Relaxed crystal structures

Rb2MnBr5 (P4/mmm), relaxed in r2SCAN+rVV10:
{"group": "P4/mmm", "cell": {"a": 7.213, "c": 5.294}, "sites": [["Rb", "2e", 0, 0.5, 0.5], ["Mn", "1a", 0, 0, 0], ["Br", "1b", 0, 0, 0.5], ["Br", "4j", 0.2426, 0.2426, 0]]}

RbMnN (P4/nmm), relaxed in r2SCAN+rVV10:
{"group": "P4/nmm", "origin": 2, "cell": {"a": 3.641, "c": 10.381}, "sites": [["Mn", "2a", 0.75, 0.25, 0], ["N", "2c", 0.25, 0.25, 0.0856], ["Rb", "2c", 0.25, 0.25, 0.724]]}

RbMnN2 (Fd-3m), relaxed in r2SCAN+rVV10:
{"group": "Fd-3m", "origin": 2, "cell": {"a": 7.932}, "sites": [["Rb", "8a", 0.125, 0.125, 0.125], ["Mn", "8b", 0.375, 0.375, 0.375], ["N", "16d", 0.5, 0.5, 0.5]]}

Mn2NBr (P4/mmm), relaxed in r2SCAN+rVV10:
{"group": "P4/mmm", "cell": {"a": 3.931, "c": 4.473}, "sites": [["Mn", "2e", 0, 0.5, 0.5], ["N", "1b", 0, 0, 0.5], ["Br", "1c", 0.5, 0.5, 0]]}

Mn2NBr (R-3m), relaxed in r2SCAN+rVV10:
{"group": "R-3m", "cell": {"a": 3.363, "c": 18.126}, "sites": [["N", "3a", 0, 0, 0], ["Br", "3b", 0, 0, 0.5], ["Mn", "6c", 0, 0, 0.2816]]}

RbMnP (P4/nmm), relaxed in HSE06:
{"group": "P4/nmm", "origin": 2, "cell": {"a": 4.336, "c": 8.201}, "sites": [["Mn", "2a", 0.75, 0.25, 0], ["P", "2c", 0.25, 0.25, 0.1657], ["Rb", "2c", 0.25, 0.25, 0.652]]}

RbMnH3 (Pm-3m), relaxed in r2SCAN+rVV10:
{"group": "Pm-3m", "cell": {"a": 4.056}, "sites": [["Rb", "1a", 0, 0, 0], ["Mn", "1b", 0.5, 0.5, 0.5], ["H", "3c", 0, 0.5, 0.5]]}
